Relaxed structures: P63/mcm Hf5Ge3(10-10) on P63/mmc Hf(0001)

2 cells of Hf5Ge3(10-10) on 10 of Hf(0001), with [0001] along [1-100]; the film is strained by +0.4% and +0.2% in the plane and −0.1% along its normal. The learned potential PET-MAD placed the film on the substrate, for up to three pairs of terminations. DFT then relaxed up to 6 Å on each side of the interface, with the rest of the substrate held and the rest of the film rigid, and the same atoms of each slab alone.

The interface (24 Ge and 90 Hf atoms), relaxed in r2SCAN+rVV10:
114
Lattice="0 5.5126 0 -15.9136 0 0 0 0 38.4" pbc="T T F"
Hf -14.326 0.919 7.051
Hf -11.143 0.919 7.051
Hf -7.96 0.919 7.051
Hf -4.778 0.919 7.051
Hf -1.595 0.919 7.051
Hf -12.734 3.675 7.051
Hf -9.552 3.675 7.051
Hf -6.369 3.675 7.051
Hf -3.186 3.675 7.051
Hf -0.004 3.675 7.051
Hf -12.732 1.836 9.472
Hf -9.549 1.836 9.472
Hf -6.366 1.836 9.472
Hf -3.183 1.836 9.472
Hf -0.001 1.836 9.472
Hf -14.323 4.593 9.472
Hf -11.14 4.593 9.472
Hf -7.957 4.593 9.472
Hf -4.775 4.593 9.472
Hf -1.592 4.593 9.472
Hf -14.322 0.919 12.034
Hf -11.139 0.919 12.034
Hf -7.957 0.919 12.034
Hf -4.774 0.919 12.034
Hf -1.591 0.919 12.034
Hf -12.731 3.675 12.034
Hf -9.548 3.675 12.034
Hf -6.365 3.675 12.034
Hf -3.183 3.675 12.034
Hf 0 3.675 12.034
Hf -9.458 1.784 14.424
Hf -11.229 4.536 14.424
Hf -12.797 1.921 14.483
Hf -6.417 1.858 14.542
Hf -14.269 4.616 14.545
Hf -7.895 4.678 14.485
Hf -0.007 1.76 14.591
Hf -4.768 4.519 14.59
Hf -3.128 1.852 14.708
Hf -1.647 4.609 14.703
Hf -11.08 0.906 16.604
Hf -9.609 3.663 16.609
Hf -14.025 0.935 17.024
Hf -5.101 0.892 17.012
Hf -15.596 3.649 17.011
Hf -6.661 3.691 17.019
Hf -8.159 0.905 17.429
Hf -1.255 1.038 17.429
Hf -12.535 3.662 17.43
Hf -3.523 3.804 17.427
Hf -11.416 0.956 19.37
Hf -3.431 1.013 19.428
Hf -9.292 3.714 19.374
Hf -1.359 3.768 19.427
Hf -14.388 2.367 19.695
Hf -6.319 5.124 19.696
Hf -6.331 2.335 19.762
Hf -14.377 5.091 19.765
Ge -8.784 0.96 20.186
Ge -0.874 0.997 20.243
Ge -11.924 3.714 20.187
Ge -3.918 3.751 20.241
Ge -12.83 0.981 21.756
Ge -4.853 0.974 21.799
Ge -15.854 3.727 21.8
Ge -7.876 3.735 21.757
Hf -10.349 2.347 22.119
Hf -10.357 5.104 22.113
Hf -2.401 2.358 22.187
Hf -2.392 5.114 22.181
Hf -15.354 0.972 22.692
Hf -7.385 0.975 22.698
Hf -13.322 3.734 22.699
Hf -5.351 3.732 22.69
Hf -12.321 0.985 24.436
Ge -9.464 0.964 24.437
Hf -4.364 0.985 24.436
Ge -1.508 0.964 24.437
Ge -11.243 3.745 24.437
Hf -8.385 3.718 24.438
Ge -3.286 3.745 24.437
Hf -0.428 3.718 24.438
Hf -15.332 0.967 26.169
Hf -7.375 0.967 26.169
Hf -13.332 3.735 26.169
Hf -5.375 3.735 26.169
Hf -10.352 2.352 26.721
Hf -2.396 2.352 26.721
Hf -10.353 5.109 26.729
Hf -2.396 5.109 26.729
Ge -12.777 0.978 27.117
Ge -4.821 0.978 27.117
Ge -15.885 3.727 27.118
Ge -7.928 3.727 27.118
Ge -8.807 0.974 28.629
Ge -0.85 0.974 28.629
Ge -11.902 3.729 28.628
Ge -3.945 3.729 28.628
Hf -14.333 2.349 29.021
Hf -6.376 2.349 29.021
Hf -14.333 5.106 29.016
Hf -6.377 5.106 29.016
Hf -11.335 0.972 29.633
Hf -3.378 0.972 29.633
Hf -9.376 3.731 29.632
Hf -1.419 3.731 29.632
Hf -8.213 0.975 31.235
Hf -0.256 0.975 31.235
Hf -12.498 3.731 31.232
Hf -4.542 3.731 31.232
Ge -13.391 0.969 31.328
Ge -5.434 0.969 31.328
Ge -15.277 3.731 31.326
Ge -7.32 3.731 31.326

The strained slab of P63/mcm Hf5Ge3(10-10) alone (24 Ge and 40 Hf atoms), relaxed in r2SCAN+rVV10:
64
Lattice="0 5.5126 0 -15.9136 0 0 0 0 25.6" pbc="T T F"
Hf -11.491 0.975 6.927
Hf -3.534 0.975 6.927
Hf -9.22 3.728 6.927
Hf -1.264 3.728 6.927
Ge -8.808 0.973 7.155
Ge -0.851 0.973 7.155
Ge -11.903 3.73 7.15
Ge -3.947 3.73 7.15
Hf -14.334 2.351 7.32
Hf -6.377 2.351 7.32
Hf -14.335 5.108 7.324
Hf -6.378 5.108 7.324
Ge -12.834 0.975 9.255
Ge -4.877 0.975 9.255
Ge -15.834 3.728 9.255
Ge -7.877 3.728 9.255
Hf -10.355 2.352 9.477
Hf -2.398 2.352 9.477
Hf -10.355 5.108 9.472
Hf -2.398 5.108 9.472
Hf -15.421 0.971 10.026
Hf -7.464 0.971 10.026
Hf -13.246 3.731 10.024
Hf -5.289 3.731 10.025
Hf -12.323 0.984 11.846
Ge -9.467 0.963 11.847
Hf -4.367 0.984 11.846
Ge -1.51 0.963 11.847
Ge -11.245 3.744 11.846
Hf -8.387 3.718 11.847
Ge -3.289 3.744 11.846
Hf -0.43 3.718 11.847
Hf -15.334 0.966 13.578
Hf -7.378 0.966 13.578
Hf -13.334 3.735 13.578
Hf -5.377 3.735 13.578
Hf -10.355 2.351 14.131
Hf -2.398 2.351 14.131
Hf -10.355 5.108 14.138
Hf -2.399 5.108 14.138
Ge -12.78 0.978 14.527
Ge -4.823 0.978 14.527
Ge -15.887 3.726 14.527
Ge -7.93 3.726 14.527
Ge -8.809 0.974 16.039
Ge -0.852 0.974 16.039
Ge -11.904 3.728 16.038
Ge -3.947 3.728 16.038
Hf -14.336 2.349 16.43
Hf -6.379 2.349 16.43
Hf -14.336 5.105 16.425
Hf -6.379 5.105 16.425
Hf -11.337 0.972 17.043
Hf -3.38 0.972 17.043
Hf -9.379 3.73 17.041
Hf -1.422 3.73 17.041
Hf -8.215 0.975 18.645
Hf -0.259 0.975 18.645
Hf -12.501 3.73 18.641
Hf -4.544 3.73 18.641
Ge -13.394 0.969 18.738
Ge -5.437 0.969 18.738
Ge -15.279 3.73 18.736
Ge -7.322 3.73 18.736

The interface (24 Ge and 90 Hf atoms), relaxed in r2SCAN+rVV10:
114
Lattice="0 5.5126 0 -15.9136 0 0 0 0 38.4" pbc="T T F"
Hf -14.326 0.919 6.978
Hf -11.143 0.919 6.978
Hf -7.96 0.919 6.978
Hf -4.778 0.919 6.978
Hf -1.595 0.919 6.978
Hf -12.734 3.675 6.978
Hf -9.552 3.675 6.978
Hf -6.369 3.675 6.978
Hf -3.186 3.675 6.978
Hf -0.004 3.675 6.978
Hf -12.732 1.836 9.399
Hf -9.549 1.836 9.399
Hf -6.366 1.836 9.399
Hf -3.183 1.836 9.399
Hf -0.001 1.836 9.399
Hf -14.323 4.593 9.399
Hf -11.14 4.593 9.399
Hf -7.957 4.593 9.399
Hf -4.775 4.593 9.399
Hf -1.592 4.593 9.399
Hf -14.322 0.919 11.961
Hf -11.139 0.919 11.961
Hf -7.957 0.919 11.961
Hf -4.774 0.919 11.961
Hf -1.591 0.919 11.961
Hf -12.731 3.675 11.961
Hf -9.548 3.675 11.961
Hf -6.365 3.675 11.961
Hf -3.183 3.675 11.961
Hf 0 3.675 11.961
Hf -12.718 1.836 14.473
Hf -6.354 1.833 14.462
Hf -0.014 1.8 14.466
Hf -9.576 1.863 14.479
Hf -3.156 1.854 14.536
Hf -14.308 4.556 14.466
Hf -11.168 4.61 14.536
Hf -7.969 4.59 14.462
Hf -4.745 4.619 14.48
Hf -1.604 4.592 14.473
Hf -14.246 0.864 16.858
Hf -8.013 0.966 16.856
Hf -0.075 3.622 16.859
Hf -6.31 3.723 16.855
Hf -1.553 0.839 16.98
Hf -11.133 0.927 17.048
Hf -4.803 0.992 16.971
Hf -12.771 3.595 16.982
Hf -9.52 3.748 16.97
Hf -3.189 3.683 17.049
Ge -9.585 2.091 19.14
Ge -1.632 2.546 19.125
Ge -4.734 4.848 19.141
Ge -12.687 5.302 19.125
Hf -7.055 0.827 19.584
Hf -15.215 1.099 19.583
Hf -7.264 3.583 19.586
Hf -15.018 3.855 19.585
Hf -4.23 2.236 19.973
Hf -12.176 2.407 19.983
Hf -10.088 4.992 19.971
Hf -2.143 5.163 19.98
Hf -9.163 2.287 21.811
Ge -6.264 2.277 21.819
Ge -14.22 2.395 21.817
Hf -1.202 2.39 21.809
Ge -8.057 5.038 21.819
Hf -5.157 5.041 21.811
Hf -13.119 5.144 21.809
Ge -0.1 5.156 21.817
Hf -12.135 2.339 23.533
Hf -4.178 2.337 23.534
Hf -10.144 5.098 23.534
Hf -2.187 5.099 23.532
Hf -15.118 0.96 24.1
Hf -7.161 0.96 24.1
Hf -15.116 3.716 24.093
Hf -7.159 3.716 24.093
Ge -9.591 2.346 24.481
Ge -1.634 2.346 24.481
Ge -12.688 5.091 24.482
Ge -4.731 5.091 24.482
Ge -13.57 2.346 25.998
Ge -5.613 2.346 25.998
Ge -8.711 5.091 25.999
Ge -0.755 5.091 25.999
Hf -11.141 0.96 26.38
Hf -3.184 0.96 26.38
Hf -11.139 3.716 26.387
Hf -3.182 3.716 26.387
Hf -8.155 2.336 26.944
Hf -0.199 2.336 26.944
Hf -14.126 5.096 26.942
Hf -6.169 5.096 26.942
Hf -13.134 2.339 28.661
Ge -10.226 2.337 28.686
Hf -5.177 2.339 28.661
Ge -2.269 2.337 28.686
Ge -12.058 5.098 28.686
Hf -9.153 5.094 28.663
Ge -4.101 5.098 28.686
Hf -1.196 5.094 28.663
Hf -8.173 2.339 30.466
Hf -0.216 2.339 30.466
Hf -14.114 5.093 30.463
Hf -6.157 5.093 30.463
Hf -11.147 0.96 30.969
Hf -3.19 0.96 30.969
Hf -11.142 3.715 30.964
Hf -3.185 3.715 30.964
Ge -13.562 2.339 31.387
Ge -5.605 2.339 31.387
Ge -8.725 5.096 31.388
Ge -0.768 5.096 31.388

The strained slab of P63/mcm Hf5Ge3(10-10) alone (24 Ge and 40 Hf atoms), relaxed in r2SCAN+rVV10:
64
Lattice="0 5.5126 0 -15.9136 0 0 0 0 25.6" pbc="T T F"
Ge -9.568 2.345 6.654
Ge -1.611 2.345 6.654
Ge -12.712 5.101 6.654
Ge -4.755 5.101 6.655
Hf -15.118 0.967 7.099
Hf -7.162 0.966 7.099
Hf -15.118 3.723 7.103
Hf -7.161 3.722 7.103
Hf -12.129 2.345 7.578
Hf -4.172 2.345 7.578
Hf -10.15 5.1 7.579
Hf -2.194 5.101 7.579
Ge -14.211 2.342 9.358
Hf -9.134 2.346 9.378
Ge -6.254 2.341 9.358
Hf -1.178 2.346 9.378
Hf -13.143 5.101 9.379
Ge -8.068 5.104 9.359
Hf -5.186 5.1 9.379
Ge -0.111 5.104 9.359
Hf -12.132 2.344 11.104
Hf -4.175 2.343 11.104
Hf -10.146 5.104 11.104
Hf -2.19 5.104 11.104
Hf -15.117 0.966 11.659
Hf -7.16 0.966 11.659
Hf -15.116 3.723 11.653
Hf -7.159 3.723 11.653
Ge -9.59 2.353 12.04
Ge -1.633 2.353 12.04
Ge -12.688 5.097 12.041
Ge -4.731 5.097 12.041
Ge -13.569 2.353 13.557
Ge -5.612 2.353 13.557
Ge -8.711 5.097 13.559
Ge -0.754 5.097 13.559
Hf -11.14 0.966 13.94
Hf -3.183 0.966 13.94
Hf -11.139 3.722 13.947
Hf -3.182 3.722 13.947
Hf -8.155 2.343 14.503
Hf -0.198 2.343 14.503
Hf -14.126 5.103 14.502
Hf -6.169 5.103 14.502
Hf -13.133 2.346 16.221
Ge -10.225 2.344 16.245
Hf -5.176 2.346 16.221
Ge -2.268 2.344 16.245
Ge -12.058 5.104 16.246
Hf -9.152 5.101 16.222
Ge -4.101 5.104 16.246
Hf -1.195 5.101 16.222
Hf -8.173 2.345 18.025
Hf -0.216 2.345 18.025
Hf -14.113 5.099 18.023
Hf -6.157 5.099 18.023
Hf -11.146 0.966 18.529
Hf -3.189 0.966 18.529
Hf -11.141 3.721 18.523
Hf -3.184 3.721 18.523
Ge -13.562 2.345 18.947
Ge -5.605 2.345 18.947
Ge -8.724 5.103 18.947
Ge -0.768 5.103 18.947

The interface (24 Ge and 90 Hf atoms), relaxed in r2SCAN+rVV10:
114
Lattice="0 5.5126 0 -15.9136 0 0 0 0 38.4" pbc="T T F"
Hf -14.326 0.919 7.118
Hf -11.143 0.919 7.118
Hf -7.96 0.919 7.118
Hf -4.778 0.919 7.118
Hf -1.595 0.919 7.118
Hf -12.734 3.675 7.118
Hf -9.552 3.675 7.118
Hf -6.369 3.675 7.118
Hf -3.186 3.675 7.118
Hf -0.004 3.675 7.118
Hf -12.732 1.836 9.539
Hf -9.549 1.836 9.539
Hf -6.366 1.836 9.539
Hf -3.183 1.836 9.539
Hf -0.001 1.836 9.539
Hf -14.323 4.593 9.539
Hf -11.14 4.593 9.539
Hf -7.957 4.593 9.539
Hf -4.775 4.593 9.539
Hf -1.592 4.593 9.539
Hf -14.322 0.919 12.101
Hf -11.139 0.919 12.101
Hf -7.957 0.919 12.101
Hf -4.774 0.919 12.101
Hf -1.591 0.919 12.101
Hf -12.731 3.675 12.101
Hf -9.548 3.675 12.101
Hf -6.365 3.675 12.101
Hf -3.183 3.675 12.101
Hf 0 3.675 12.101
Hf -14.29 4.593 14.55
Hf -9.541 1.805 14.619
Hf -6.359 1.815 14.553
Hf -0.03 1.837 14.551
Hf -3.15 1.895 14.601
Hf -11.167 4.648 14.601
Hf -7.963 4.571 14.554
Hf -4.779 4.561 14.619
Hf -12.706 1.901 14.783
Hf -1.615 4.661 14.784
Hf -14.566 0.841 17.048
Hf -7.842 0.799 17.015
Hf -4.723 0.89 16.973
Hf -15.667 3.599 17.047
Hf -9.595 3.641 16.98
Hf -6.475 3.556 17.015
Hf -10.907 0.902 17.225
Hf -1.689 1.243 17.192
Hf -3.41 3.665 17.226
Hf -12.629 3.995 17.186
Ge -8.116 2.407 19.232
Ge -6.188 5.163 19.231
Ge -0.065 2.003 19.322
Ge -14.243 4.758 19.322
Hf -13.063 1.995 19.415
Hf -1.245 4.752 19.416
Hf -5.139 2.352 19.497
Hf -9.165 5.11 19.497
Hf -10.146 2.236 21.063
Hf -2.188 2.17 21.065
Hf -12.116 4.927 21.063
Hf -4.158 4.992 21.062
Hf -15.073 0.742 21.617
Hf -7.177 0.888 21.583
Hf -15.145 3.498 21.619
Hf -7.126 3.644 21.584
Ge -12.683 2.186 22.07
Ge -4.719 2.213 22.105
Ge -1.621 4.944 22.071
Ge -9.585 4.971 22.105
Ge -8.702 2.22 23.538
Ge -0.744 2.162 23.547
Ge -13.558 4.926 23.546
Ge -5.6 4.983 23.538
Hf -11.137 0.819 23.957
Hf -3.166 0.818 23.966
Hf -11.136 3.574 23.959
Hf -3.166 3.575 23.951
Hf -14.109 2.203 24.503
Hf -6.152 2.203 24.503
Hf -8.151 4.946 24.501
Hf -0.194 4.946 24.501
Ge -12.018 2.212 26.235
Hf -9.161 2.186 26.236
Ge -4.062 2.212 26.235
Hf -1.204 2.186 26.236
Ge -10.24 4.944 26.235
Ge -2.283 4.944 26.235
Hf -13.097 4.965 26.234
Hf -5.14 4.965 26.234
Hf -14.073 2.203 27.987
Hf -6.116 2.203 27.987
Hf -8.19 4.949 27.987
Hf -0.233 4.949 27.987
Hf -11.131 0.82 28.59
Hf -3.174 0.82 28.59
Hf -11.132 3.576 28.596
Hf -3.175 3.576 28.596
Ge -8.667 2.193 28.84
Ge -0.711 2.193 28.84
Ge -13.594 4.961 28.838
Ge -5.637 4.961 28.838
Ge -12.661 2.204 30.693
Ge -4.704 2.204 30.693
Ge -9.597 4.955 30.69
Ge -1.641 4.955 30.69
Hf -15.106 0.82 30.796
Hf -7.149 0.82 30.796
Hf -15.111 3.575 30.787
Hf -7.154 3.575 30.787
Hf -9.971 2.197 31.221
Hf -2.015 2.197 31.221
Hf -12.29 4.961 31.217
Hf -4.333 4.961 31.217

The strained slab of P63/mcm Hf5Ge3(10-10) alone (24 Ge and 40 Hf atoms), relaxed in r2SCAN+rVV10:
64
Lattice="0 5.5126 0 -15.9136 0 0 0 0 25.6" pbc="T T F"
Ge -8.037 2.239 6.84
Ge -0.08 2.239 6.84
Ge -14.205 4.994 6.84
Ge -6.248 4.994 6.84
Hf -13.207 2.238 6.989
Hf -5.251 2.238 6.989
Hf -9.034 4.995 6.989
Hf -1.077 4.995 6.989
Hf -10.127 2.239 8.564
Hf -2.171 2.239 8.564
Hf -12.113 4.995 8.564
Hf -4.157 4.995 8.564
Hf -15.099 0.86 9.168
Hf -7.142 0.86 9.168
Hf -15.099 3.617 9.169
Hf -7.142 3.616 9.169
Ge -12.664 2.238 9.578
Ge -4.707 2.238 9.578
Ge -9.577 4.996 9.578
Ge -1.62 4.996 9.578
Ge -8.696 2.235 11.072
Ge -0.739 2.235 11.072
Ge -13.544 4.998 11.071
Ge -5.587 4.998 11.071
Hf -11.12 0.861 11.472
Hf -3.164 0.861 11.472
Hf -11.12 3.617 11.466
Hf -3.163 3.617 11.466
Hf -14.1 2.244 12.022
Hf -6.143 2.244 12.022
Hf -8.141 4.987 12.02
Hf -0.185 4.987 12.02
Hf -9.151 2.227 13.755
Hf -1.194 2.227 13.755
Ge -12.009 2.253 13.754
Ge -4.052 2.253 13.754
Hf -13.087 5.006 13.754
Ge -10.231 4.986 13.755
Hf -5.13 5.006 13.754
Ge -2.274 4.986 13.755
Hf -14.063 2.244 15.507
Hf -6.107 2.244 15.507
Hf -8.181 4.99 15.507
Hf -0.224 4.99 15.507
Hf -11.122 0.861 16.11
Hf -3.165 0.861 16.11
Hf -11.123 3.618 16.116
Hf -3.166 3.618 16.116
Ge -8.658 2.235 16.36
Ge -0.701 2.235 16.36
Ge -13.585 5.002 16.357
Ge -5.628 5.002 16.357
Ge -12.652 2.245 18.213
Ge -4.695 2.245 18.213
Ge -9.588 4.997 18.209
Ge -1.631 4.997 18.209
Hf -15.097 0.862 18.316
Hf -7.14 0.862 18.316
Hf -15.101 3.617 18.307
Hf -7.144 3.617 18.307
Hf -9.962 2.239 18.74
Hf -2.005 2.239 18.74
Hf -12.28 5.003 18.737
Hf -4.324 5.003 18.737
